Relaxed structures: P21/c As2Se3(010) on Pnma Ca2SiO4(100)

2 cells of As2Se3(010) on 3 of Ca2SiO4(100), with [100] along [01-1]; the film is strained by +1.9% and −3.5% in the plane and +0.4% along its normal. The learned potential PET-MAD placed the film on the substrate, for up to three pairs of terminations. DFT then relaxed up to 6 Å on each side of the interface, with the rest of the substrate held and the rest of the film rigid, and the same atoms of each slab alone.

The interface (40 As, 48 Ca, 96 O, 60 Se and 24 Si atoms), relaxed in r2SCAN+rVV10:
268
Lattice="5.0723 6.7451 0 -10.1446 6.7451 0 0 0 60.48" pbc="T T F"
Ca -2.782 5.062 7.166
Ca 2.29 5.062 7.166
Ca -2.782 11.807 7.166
O -3.54 3.062 7.526
O 1.532 3.062 7.526
O -8.616 7.059 7.524
O -3.544 7.059 7.524
O 1.528 7.059 7.524
O -3.54 9.807 7.526
Si -8.037 8.432 8.223
Si -2.964 8.432 8.223
Si 2.108 8.432 8.223
O -1.367 1.685 8.424
O -6.439 8.431 8.424
O -1.367 8.431 8.424
O -6.552 5.06 8.859
O -1.479 5.06 8.859
O 3.593 5.06 8.859
Ca -0.057 0.055 9.295
Ca -0.056 3.319 9.293
Ca -5.129 6.8 9.295
Ca -0.057 6.8 9.295
Ca -5.128 10.064 9.293
Ca -0.056 10.064 9.293
O -8.737 8.431 9.738
O -3.665 8.431 9.738
O 1.408 8.431 9.738
O -3.797 5.059 10.253
O 1.275 5.059 10.253
O -3.797 11.804 10.253
Si -7.254 5.059 10.381
Si -2.182 5.059 10.381
Si 2.891 5.059 10.381
O -1.531 3.753 11.114
O -6.604 6.364 11.116
O -1.532 6.364 11.116
O 3.541 6.364 11.116
O -6.603 10.498 11.114
O -1.531 10.498 11.114
Ca -2.501 1.687 11.685
Ca -7.573 8.432 11.685
Ca -2.501 8.432 11.685
Ca -5.019 5.059 12.383
Ca 0.053 5.059 12.383
Ca -5.019 11.804 12.383
O -4.044 3 13.013
O 1.028 3 13.013
O -9.117 7.117 13.013
O -4.044 7.117 13.013
O 1.028 7.117 13.013
O -4.044 9.745 13.013
O -1.26 1.686 13.794
Si 0.366 1.686 13.752
O -6.332 8.431 13.794
Si -4.707 8.431 13.752
O -1.26 8.431 13.794
Si 0.366 8.431 13.752
O -6.099 5.059 14.396
O -1.026 5.059 14.396
O -6.099 11.804 14.396
Ca -2.536 3.373 14.833
Ca 2.536 3.373 14.833
Ca -7.609 6.745 14.833
Ca -2.536 6.745 14.833
Ca 2.536 6.745 14.833
Ca -2.536 10.118 14.833
O 1.026 1.686 15.271
O -4.046 8.431 15.271
O 1.026 8.431 15.271
Si -5.438 5.059 15.915
O -3.812 5.059 15.872
Si -0.366 5.059 15.915
O 1.26 5.059 15.872
Si -5.438 11.804 15.915
O -3.812 11.804 15.872
O -1.028 3.745 16.654
O -6.1 6.373 16.654
O -1.028 6.373 16.654
O 4.044 6.373 16.654
O -6.1 10.49 16.654
O -1.028 10.49 16.654
Ca -0.053 1.686 17.284
Ca -5.126 8.431 17.284
Ca -0.053 8.431 17.284
Ca -2.59 5.059 17.97
Ca 2.483 5.059 17.97
Ca -2.59 11.804 17.97
O -3.564 3 18.6
O 1.508 3 18.6
O -8.636 7.117 18.6
O -3.564 7.117 18.6
O 1.508 7.117 18.6
O -3.564 9.745 18.6
Si -7.974 8.431 19.339
Si -2.902 8.431 19.339
Si 2.17 8.431 19.339
O -1.276 1.686 19.381
O -6.348 8.431 19.381
O -1.276 8.431 19.381
O -6.582 5.059 19.983
O -1.51 5.059 19.983
O 3.563 5.059 19.983
Ca 0 0 20.42
Ca -5.072 3.373 20.42
Ca 0 3.373 20.42
Ca -5.072 6.745 20.42
Ca 0 6.745 20.42
Ca -5.072 10.118 20.42
O -8.635 8.431 20.858
O -3.563 8.431 20.858
O 1.51 8.431 20.858
Si -7.243 5.059 21.501
O -3.796 5.059 21.459
Si -2.17 5.059 21.501
O 1.276 5.059 21.459
Si 2.902 5.059 21.501
O -3.796 11.804 21.459
O -1.508 3.745 22.24
O -6.581 6.373 22.24
O -1.508 6.373 22.24
O 3.564 6.373 22.24
O -6.581 10.49 22.24
O -1.508 10.49 22.24
Ca -2.483 1.686 22.87
Ca -7.555 8.431 22.87
Ca -2.483 8.431 22.87
Ca 0.056 5.05 23.549
Ca -5.042 5.059 23.558
Ca -5.031 11.809 23.563
O -4.067 3.001 24.146
O -4.072 7.126 24.139
O 1.015 7.122 24.132
O 1.027 2.992 24.181
O -9.128 7.124 24.186
O -4.06 9.743 24.156
Si 0.36 1.69 24.919
Si -4.712 8.434 24.886
Si 0.364 8.426 24.87
O -1.26 1.694 24.993
O -6.328 8.43 25.026
O -1.255 8.427 24.999
O -1.126 5.052 25.484
O -6.168 11.778 25.536
O -6.164 5.081 25.552
Ca -2.591 6.683 25.932
Ca -2.585 3.413 25.981
Ca 2.496 3.41 26.006
Ca -7.656 6.711 26.001
Ca 2.523 6.701 25.97
Ca -2.567 10.167 25.972
O -3.995 8.416 26.399
O 1.075 8.423 26.381
O 1.035 1.692 26.452
O 1.193 5.077 26.812
O -3.878 5.065 26.927
O -3.849 11.809 26.862
Si -0.404 5.05 26.978
Si -5.449 11.807 27.037
Si -5.485 5.044 27.072
O -0.977 3.7 27.708
O -1.012 6.429 27.678
O 4.103 6.425 27.731
O -5.98 10.405 27.74
O -1.002 10.418 27.746
O -6.092 6.391 27.816
Ca -5.237 8.357 28.134
Ca -0.202 8.44 28.089
Ca -0.231 1.7 28.234
Se -3.107 2.474 30.076
Se -9.03 6.225 30.125
Se -0.783 5.687 30.179
Se -6.621 9.928 30.327
As -3.749 4.757 30.674
As -6.702 6.563 30.827
As -1.407 7.91 30.892
As -4.231 9.992 30.962
Se 2.821 6.161 31.23
Se 0.299 2.75 31.36
Se -5.982 4.447 31.736
Se -3.621 7.788 31.935
As 2.151 8.259 32.273
As -5.11 13.189 32.262
As -0.417 4.872 32.416
As -7.682 9.679 32.498
Se -2.773 4.64 32.897
Se -0.175 8.016 32.944
Se -7.099 7.414 33.073
Se -4.528 10.957 33.114
Se -0.371 2.584 35.031
Se 2.166 5.956 35.031
Se -4.917 5.544 35.319
Se -2.38 8.916 35.319
As 0.147 0.366 35.906
As 2.683 3.738 35.906
As -7.2 5.274 36.11
Se -1.53 5.695 36.138
As -4.664 8.647 36.11
Se 1.006 9.068 36.138
Se -7.872 7.384 37.131
Se -5.336 10.757 37.131
As -0.86 3.589 37.163
As 1.676 6.961 37.163
As -3.657 5.427 37.365
As -1.121 8.799 37.365
Se 1.422 3.856 37.949
Se 3.958 7.229 37.949
Se -4.164 7.648 38.242
Se -1.628 11.021 38.242
Se -1.007 5.712 40.043
Se 1.529 9.084 40.043
Se -9.145 6.137 40.333
Se -6.609 9.509 40.333
As -4.069 4.558 40.913
As -1.533 7.931 40.913
As -6.861 6.404 41.116
As -4.325 9.777 41.116
Se 0.144 2.604 41.15
Se 2.68 5.976 41.15
Se -6.195 4.295 42.14
Se -3.659 7.667 42.14
As -0.519 4.711 42.177
As 2.017 8.084 42.177
As -7.875 9.615 42.377
As -5.338 12.987 42.377
Se -2.804 4.442 42.958
Se -0.268 7.814 42.958
Se -7.351 7.398 43.254
Se -4.815 10.771 43.254
Se -0.371 2.584 45.05
Se 2.166 5.956 45.05
Se -4.917 5.544 45.338
Se -2.38 8.916 45.338
As 0.147 0.366 45.924
As 2.683 3.738 45.924
As -7.2 5.274 46.129
As -4.664 8.647 46.129
Se -1.53 5.695 46.157
Se 1.006 9.068 46.157
Se -7.872 7.384 47.15
Se -5.336 10.757 47.15
As -0.86 3.589 47.182
As 1.676 6.961 47.182
As -3.657 5.427 47.384
As -1.121 8.799 47.384
Se 1.422 3.856 47.968
Se 3.958 7.229 47.968
Se -4.164 7.648 48.261
Se -1.628 11.021 48.261
Se -3.564 2.523 50.126
Se -1.028 5.896 50.126
Se -9.115 6.279 50.321
Se -6.579 9.651 50.321
As -4.065 4.737 51.044
As -1.529 8.11 51.044
Se 0.137 2.769 51.202
Se 2.673 6.141 51.202
As -6.843 6.568 51.156
As -4.306 9.94 51.156
Se -6.199 4.462 52.21
As -0.519 4.875 52.23
Se -3.663 7.834 52.21
As 2.017 8.247 52.23
As -7.84 9.789 52.359
As -5.303 13.162 52.359
Se -2.788 4.585 53.07
Se -0.252 7.957 53.07
Se -7.362 7.579 53.252
Se -4.825 10.952 53.252

The strained slab of P21/c As2Se3(010) alone (40 As and 60 Se atoms), relaxed in r2SCAN+rVV10:
100
Lattice="5.0723 6.7451 0 -10.1446 6.7451 0 0 0 38.4" pbc="T T F"
Se -3.495 2.369 7.6
Se -0.959 5.742 7.6
Se -9.098 6.144 7.805
Se -6.561 9.517 7.805
As -4.01 4.569 8.477
As -1.474 7.942 8.477
Se 0.197 2.634 8.633
Se 2.733 6.006 8.633
As -6.821 6.401 8.642
As -4.285 9.774 8.641
Se -6.151 4.306 9.684
As -0.462 4.729 9.701
Se -3.615 7.679 9.684
As 2.074 8.101 9.701
As -7.84 9.648 9.833
As -5.303 13.02 9.833
Se -2.737 4.442 10.511
Se -0.201 7.814 10.511
Se -7.307 7.435 10.736
Se -4.771 10.808 10.736
Se -0.337 2.442 12.588
Se 2.199 5.815 12.588
Se -4.883 5.403 12.876
Se -2.347 8.775 12.876
As -9.964 6.97 13.462
As -7.428 10.342 13.462
As -7.166 5.133 13.667
Se -1.497 5.554 13.695
As -4.63 8.506 13.667
Se 1.039 8.927 13.695
As -0.827 3.448 14.719
As 1.71 6.82 14.719
Se -7.839 7.243 14.687
Se -5.302 10.616 14.687
As -3.623 5.286 14.921
As -1.087 8.658 14.921
Se 1.455 3.715 15.505
Se 3.991 7.088 15.505
Se -4.131 7.507 15.798
Se -1.594 10.88 15.798
Se -0.974 5.571 17.599
Se 1.562 8.943 17.599
Se -6.575 9.368 17.89
Se -4.039 12.741 17.89
As -4.036 4.417 18.469
As -1.499 7.79 18.469
Se 0.178 2.463 18.707
Se 2.714 5.835 18.707
As -6.827 6.263 18.672
As -4.291 9.636 18.672
Se -6.162 4.153 19.697
As -0.486 4.57 19.734
Se -3.626 7.526 19.697
As 2.05 7.943 19.734
As -7.841 9.474 19.934
As -5.305 12.846 19.934
Se -2.77 4.301 20.514
Se -0.234 7.673 20.514
Se -7.318 7.257 20.81
Se -4.781 10.63 20.81
Se -0.337 2.442 22.606
Se 2.199 5.815 22.606
Se -4.883 5.403 22.894
Se -2.347 8.775 22.894
As -9.964 6.97 23.481
As -7.428 10.342 23.481
As -7.166 5.133 23.686
Se -1.497 5.554 23.713
As -4.63 8.506 23.686
Se 1.039 8.927 23.713
As -0.827 3.448 24.738
As 1.71 6.82 24.738
Se -7.839 7.243 24.706
Se -5.302 10.616 24.706
As -3.623 5.286 24.94
As -1.087 8.658 24.94
Se 1.455 3.715 25.524
Se 3.991 7.088 25.524
Se -4.131 7.507 25.817
Se -1.594 10.88 25.817
Se -3.531 2.382 27.683
Se -0.994 5.754 27.683
Se -9.081 6.137 27.877
Se -6.545 9.51 27.877
As -4.031 4.596 28.6
As -1.495 7.969 28.6
As -6.809 6.427 28.713
As -4.273 9.799 28.713
Se 0.171 2.628 28.759
Se 2.707 6 28.759
Se -6.165 4.321 29.767
As -0.486 4.734 29.786
Se -3.629 7.693 29.767
As 2.05 8.106 29.786
As -7.806 9.648 29.915
As -5.27 13.021 29.915
Se -2.754 4.444 30.627
Se -0.218 7.816 30.627
Se -7.328 7.438 30.809
Se -4.792 10.811 30.809
